Relaxed crystal structures

NaLuAg6O8 (Pm-3), relaxed in r2SCAN:
{"group": "Pm-3", "cell": {"a": 5.972}, "sites": [["Na", "1a", 0, 0, 0], ["Ag", "6f", 0.2518, 0, 0.5], ["Lu", "1b", 0.5, 0.5, 0.5], ["O", "8i", 0.268, 0.268, 0.268]]}

KBa3Ag4O8 (I4/mmm), relaxed in r2SCAN:
{"group": "I4/mmm", "cell": {"a": 8.413, "c": 7.465}, "sites": [["K", "2a", 0, 0, 0], ["Ba", "2b", 0, 0, 0.5], ["Ba", "4c", 0, 0.5, 0], ["Ag", "8f", 0.25, 0.25, 0.25], ["O", "16n", 0, 0.254, 0.259]]}

Ba2La2Ag3O8 (I4/mmm), relaxed in r2SCAN:
{"group": "I4/mmm", "cell": {"a": 4.214, "c": 27.053}, "sites": [["Ba", "4e", 0, 0, 0.4318], ["La", "4e", 0, 0, 0.2947], ["Ag", "2a", 0, 0, 0], ["Ag", "4e", 0, 0, 0.1375], ["O", "4c", 0, 0.5, 0], ["O", "8g", 0, 0.5, 0.1372], ["O", "4d", 0, 0.5, 0.25]]}

BaAgO2 (P4/mmm), relaxed in r2SCAN:
{"group": "P4/mmm", "cell": {"a": 4.011, "c": 9.164}, "sites": [["Ba", "2h", 0.5, 0.5, 0.2829], ["Ag", "1a", 0, 0, 0], ["Ag", "1b", 0, 0, 0.5], ["O", "2e", 0, 0.5, 0.5], ["O", "2g", 0, 0, 0.2184]]}
